Relaxed structures from a DFT study of Al(acac) adsorbed on Co(0001)

They can include metastable forms and reference structures, such as a clean host or a free molecule. Learned potentials proposed many of the starting structures, and made any amorphous part.

A slab (AlC5Co64H7O2, net moment 102.4 μB), relaxed in rev-vdW-DF2 with the first 32 atoms held:
79
Lattice="9.913 0 0 -4.9565 8.5849 0 0 0 25" pbc="T T F"
Co 0 1.431 6
Co 2.478 1.431 6
Co 4.957 1.431 6
Co 7.435 1.431 6
Co -1.239 3.577 6
Co 1.239 3.577 6
Co 3.717 3.577 6
Co 6.196 3.577 6
Co -2.478 5.723 6
Co 0 5.723 6
Co 2.478 5.723 6
Co 4.957 5.723 6
Co -3.717 7.87 6
Co -1.239 7.87 6
Co 1.239 7.87 6
Co 3.717 7.87 6
Co 1.239 0.715 8.001
Co 3.717 0.715 8.001
Co 6.196 0.715 8.001
Co 8.674 0.715 8.001
Co 0 2.862 8.001
Co 2.478 2.862 8.001
Co 4.957 2.862 8.001
Co 7.435 2.862 8.001
Co -1.239 5.008 8.001
Co 1.239 5.008 8.001
Co 3.717 5.008 8.001
Co 6.196 5.008 8.001
Co -2.478 7.154 8.001
Co 0 7.154 8.001
Co 2.478 7.154 8.001
Co 4.957 7.154 8.001
Co 2.485 1.403 9.993
Co 4.961 1.433 10.025
Co 7.442 1.432 10.031
Co -1.227 3.57 10.038
Co 1.227 3.592 10.044
Co 6.2 3.576 10.035
Co -2.48 5.716 10.043
Co 0.014 5.715 10.038
Co -3.72 7.857 10.032
Co -1.239 7.862 10.03
Co 1.242 7.872 10.024
Co 3.725 7.869 10.029
Co 0.008 1.457 10.062
Co 3.729 3.579 10.052
Co 2.473 5.709 10.061
Co 4.95 5.708 10.052
Co 2.449 2.773 11.88
Co -0.009 7.179 11.947
Co 2.48 7.196 11.949
Co 1.24 0.669 11.955
Co 3.746 0.701 11.96
Co 6.205 0.729 11.967
Co 8.682 0.73 11.969
Co 5.003 2.843 12.019
Co 7.454 2.862 11.971
Co -1.248 5.011 11.965
Co 3.703 5.029 12.034
Co 6.193 4.995 11.992
Co -2.477 7.141 11.977
Co 4.954 7.152 11.969
Co 0.048 2.868 12.136
Co 1.216 5.081 12.105
Al 3.722 3.227 13.95
O 2.121 2.355 14.005
C 0.812 2.847 14.048
C 0.673 4.299 14.011
C 1.749 5.272 14.084
O 3.081 4.898 14.215
H -0.292 4.673 14.376
H 2.186 7.352 14.506
H 0.455 6.927 14.648
H -0.014 0.994 14.785
C 1.48 6.564 14.819
C -0.055 2.069 15.01
H -1.102 2.4 14.957
H 1.628 6.395 15.902
H 0.317 2.223 16.041

A slab (AlC5Co64H7O2, net moment 103.3 μB), relaxed in rev-vdW-DF2 with the first 32 atoms held:
79
Lattice="9.913 0 0 -4.9565 8.5849 0 0 0 25" pbc="T T F"
Co 0 1.431 6
Co 2.478 1.431 6
Co 4.957 1.431 6
Co 7.435 1.431 6
Co -1.239 3.577 6
Co 1.239 3.577 6
Co 3.717 3.577 6
Co 6.196 3.577 6
Co -2.478 5.723 6
Co 0 5.723 6
Co 2.478 5.723 6
Co 4.957 5.723 6
Co -3.717 7.87 6
Co -1.239 7.87 6
Co 1.239 7.87 6
Co 3.717 7.87 6
Co 1.239 0.715 8.001
Co 3.717 0.715 8.001
Co 6.196 0.715 8.001
Co 8.674 0.715 8.001
Co 0 2.862 8.001
Co 2.478 2.862 8.001
Co 4.957 2.862 8.001
Co 7.435 2.862 8.001
Co -1.239 5.008 8.001
Co 1.239 5.008 8.001
Co 3.717 5.008 8.001
Co 6.196 5.008 8.001
Co -2.478 7.154 8.001
Co 0 7.154 8.001
Co 2.478 7.154 8.001
Co 4.957 7.154 8.001
Co 0.009 1.429 10.041
Co 2.483 1.429 10.042
Co 4.962 1.428 10.044
Co 7.441 1.427 10.044
Co -1.232 3.572 10.046
Co 1.246 3.573 10.043
Co 3.724 3.572 10.047
Co 6.202 3.57 10.037
Co -2.474 5.715 10.034
Co 0.006 5.715 10.042
Co 2.485 5.716 10.043
Co 4.965 5.714 10.033
Co -3.711 7.871 10.028
Co -1.229 7.867 10.034
Co 1.245 7.864 10.045
Co 3.719 7.868 10.032
Co 1.242 0.706 11.995
Co 3.719 0.713 11.984
Co 6.199 0.713 11.992
Co 8.679 0.712 11.982
Co 0.003 2.859 11.985
Co 2.482 2.859 11.985
Co 4.961 2.86 11.996
Co 7.437 2.86 11.994
Co -1.25 5.012 11.996
Co 1.243 5.006 11.983
Co 3.735 5.013 11.998
Co 6.197 4.976 12.005
Co -2.472 7.164 11.965
Co -0.001 7.153 11.984
Co 2.485 7.154 11.984
Co 4.954 7.165 11.96
Al 6.172 6.244 13.975
O -2.407 6.789 15.104
O 4.837 6.782 15.108
H 4.21 0.337 15.165
H 8.126 0.325 15.173
C -2.51 7.92 15.74
C 4.937 7.914 15.743
C -3.744 8.525 16.021
C -1.216 8.566 16.103
C 3.641 8.554 16.109
H 1.21 0.902 16.53
H -0.532 7.82 16.533
H 2.961 7.805 16.539
H 3.615 0.829 16.785
H 8.722 0.817 16.792

A slab (AlC5Co64H7O2, net moment 102.3 μB), relaxed in rev-vdW-DF2 with the first 32 atoms held:
79
Lattice="9.913 0 0 -4.9565 8.5849 0 0 0 25" pbc="T T F"
Co 0 1.431 6
Co 2.478 1.431 6
Co 4.957 1.431 6
Co 7.435 1.431 6
Co -1.239 3.577 6
Co 1.239 3.577 6
Co 3.717 3.577 6
Co 6.196 3.577 6
Co -2.478 5.723 6
Co 0 5.723 6
Co 2.478 5.723 6
Co 4.957 5.723 6
Co -3.717 7.87 6
Co -1.239 7.87 6
Co 1.239 7.87 6
Co 3.717 7.87 6
Co 1.239 0.715 8.001
Co 3.717 0.715 8.001
Co 6.196 0.715 8.001
Co 8.674 0.715 8.001
Co 0 2.862 8.001
Co 2.478 2.862 8.001
Co 4.957 2.862 8.001
Co 7.435 2.862 8.001
Co -1.239 5.008 8.001
Co 1.239 5.008 8.001
Co 3.717 5.008 8.001
Co 6.196 5.008 8.001
Co -2.478 7.154 8.001
Co 0 7.154 8.001
Co 2.478 7.154 8.001
Co 4.957 7.154 8.001
Co 2.481 1.432 10.029
Co 7.433 1.405 10.046
Co -1.214 3.587 9.994
Co 1.254 3.574 10.033
Co -2.479 5.717 10.025
Co 0.01 5.719 10.028
Co 2.489 5.717 10.04
Co 4.96 5.719 10.035
Co -3.716 7.865 10.032
Co -1.239 7.862 10.022
Co 1.244 7.878 10.036
Co 3.723 7.875 10.038
Co -0.021 1.416 10.062
Co 4.976 1.425 10.062
Co 3.738 3.569 10.054
Co 6.193 3.577 10.054
Co 3.68 0.693 11.947
Co 7.527 2.877 11.883
Co -0.014 7.133 11.945
Co 1.226 0.71 11.967
Co 4.945 2.83 12.036
Co 0.042 2.879 11.956
Co 2.481 2.858 11.971
Co -1.238 5.035 11.957
Co 1.25 5.012 11.975
Co 3.731 5.009 11.99
Co 6.19 5.054 12.019
Co -2.492 7.149 11.969
Co 2.483 7.142 11.963
Co 4.949 7.166 11.972
Co 6.148 0.653 12.111
Co 8.651 0.749 12.136
C 7.084 0.577 14.022
C 8.275 1.421 14.043
O 8.047 2.803 14.003
Al 6.493 3.755 13.951
C 5.708 1.024 14.094
O 5.365 2.365 14.213
H 2.288 8.14 14.388
H 3.683 0.357 14.489
H -0.036 7.663 14.665
C 4.715 0.148 14.821
H 0.379 1.638 14.783
H 4.667 8.573 14.949
C -0.529 1.059 15.006
H 4.767 0.372 15.903
H 9.062 1.299 16.038

A slab (AlC5Co64H7O2, net moment 103.4 μB), relaxed in rev-vdW-DF2 with the first 32 atoms held:
79
Lattice="9.913 0 0 -4.9565 8.5849 0 0 0 25" pbc="T T F"
Co 0 1.431 6
Co 2.478 1.431 6
Co 4.957 1.431 6
Co 7.435 1.431 6
Co -1.239 3.577 6
Co 1.239 3.577 6
Co 3.717 3.577 6
Co 6.196 3.577 6
Co -2.478 5.723 6
Co 0 5.723 6
Co 2.478 5.723 6
Co 4.957 5.723 6
Co -3.717 7.87 6
Co -1.239 7.87 6
Co 1.239 7.87 6
Co 3.717 7.87 6
Co 1.239 0.715 8.001
Co 3.717 0.715 8.001
Co 6.196 0.715 8.001
Co 8.674 0.715 8.001
Co 0 2.862 8.001
Co 2.478 2.862 8.001
Co 4.957 2.862 8.001
Co 7.435 2.862 8.001
Co -1.239 5.008 8.001
Co 1.239 5.008 8.001
Co 3.717 5.008 8.001
Co 6.196 5.008 8.001
Co -2.478 7.154 8.001
Co 0 7.154 8.001
Co 2.478 7.154 8.001
Co 4.957 7.154 8.001
Co 0.007 1.427 10.047
Co 2.482 1.428 10.044
Co 4.962 1.427 10.045
Co 7.442 1.426 10.046
Co -1.23 3.573 10.042
Co 1.246 3.573 10.043
Co 3.721 3.575 10.043
Co 6.202 3.567 10.031
Co -2.465 5.717 10.029
Co 0.008 5.716 10.042
Co 2.485 5.719 10.047
Co 4.96 5.724 10.033
Co -3.715 7.866 10.034
Co -1.229 7.868 10.035
Co 1.246 7.865 10.046
Co 3.721 7.867 10.037
Co 1.241 0.698 11.998
Co 3.72 0.709 11.985
Co 6.199 0.713 11.993
Co 8.677 0.712 11.994
Co 0.003 2.859 11.985
Co 2.483 2.86 11.985
Co 4.963 2.861 11.984
Co 7.438 2.862 11.983
Co -1.242 5.008 11.995
Co 1.243 5.007 11.985
Co 3.735 5.015 11.998
Co 6.208 4.993 11.96
Co -2.464 7.149 11.968
Co 0.001 7.15 11.984
Co 2.483 7.153 11.995
Co 4.934 7.168 12.005
Al 6.007 6.503 13.976
O 5.756 5.086 15.109
O -2.738 7.346 15.107
H 6.675 2.544 15.183
H -0.05 7.627 15.184
C -1.836 6.66 15.75
C 6.765 4.572 15.751
C -1.98 5.295 16.034
C 6.62 3.134 16.119
C -0.606 7.417 16.118
H 5.623 2.955 16.545
H -1.167 4.785 16.549
H -0.879 8.392 16.547
H 7.403 2.791 16.804
H 0.044 6.861 16.803

A slab (AlC5Co64H7O2, net moment 102.7 μB), relaxed in rev-vdW-DF2 with the first 32 atoms held:
79
Lattice="9.913 0 0 -4.9565 8.5849 0 0 0 25" pbc="T T F"
Co 0 1.431 6
Co 2.478 1.431 6
Co 4.957 1.431 6
Co 7.435 1.431 6
Co -1.239 3.577 6
Co 1.239 3.577 6
Co 3.717 3.577 6
Co 6.196 3.577 6
Co -2.478 5.723 6
Co 0 5.723 6
Co 2.478 5.723 6
Co 4.957 5.723 6
Co -3.717 7.87 6
Co -1.239 7.87 6
Co 1.239 7.87 6
Co 3.717 7.87 6
Co 1.239 0.715 8.001
Co 3.717 0.715 8.001
Co 6.196 0.715 8.001
Co 8.674 0.715 8.001
Co 0 2.862 8.001
Co 2.478 2.862 8.001
Co 4.957 2.862 8.001
Co 7.435 2.862 8.001
Co -1.239 5.008 8.001
Co 1.239 5.008 8.001
Co 3.717 5.008 8.001
Co 6.196 5.008 8.001
Co -2.478 7.154 8.001
Co 0 7.154 8.001
Co 2.478 7.154 8.001
Co 4.957 7.154 8.001
Co 0.008 1.424 10.037
Co 2.474 1.427 10.04
Co 4.963 1.429 10.033
Co 7.443 1.426 10.044
Co -1.233 3.582 10.042
Co 1.242 3.572 10.038
Co 3.716 3.572 10.033
Co 6.202 3.585 10.046
Co -0.014 5.713 10.05
Co 2.483 5.724 10.031
Co 4.975 5.709 10.047
Co -3.701 7.873 10.044
Co -1.221 7.875 10.005
Co 1.249 7.868 10.036
Co 3.718 7.873 10.022
Co -2.479 5.696 10.059
Co -2.405 7.148 11.919
Co 4.928 7.158 11.937
Co 3.711 0.739 11.965
Co 6.2 0.723 11.98
Co 8.684 0.709 11.998
Co 7.438 2.849 11.964
Co -0.006 2.864 11.976
Co 2.466 2.858 11.986
Co 4.941 2.853 11.962
Co 1.233 5.007 11.969
Co 3.696 5.003 11.964
Co 0.034 7.171 11.956
Co 2.491 7.152 11.973
Co 1.225 0.732 12.054
Co -1.249 5.019 12.111
Co 6.16 4.976 12.094
Al -3.587 7.864 13.941
C -1.807 5.598 14.023
O -1.968 7 13.974
C 6.835 4.861 14.225
H 6.952 3.783 14.388
H 0.248 5.743 14.709
C 5.666 5.404 14.798
H -0.491 4.133 14.941
H 3.603 4.833 14.876
C -0.68 5.215 14.97
O 5.461 6.694 15.006
H 4.742 3.463 15.069
C 4.569 4.52 15.306
H -0.971 5.499 16
H 4.495 4.65 16.398
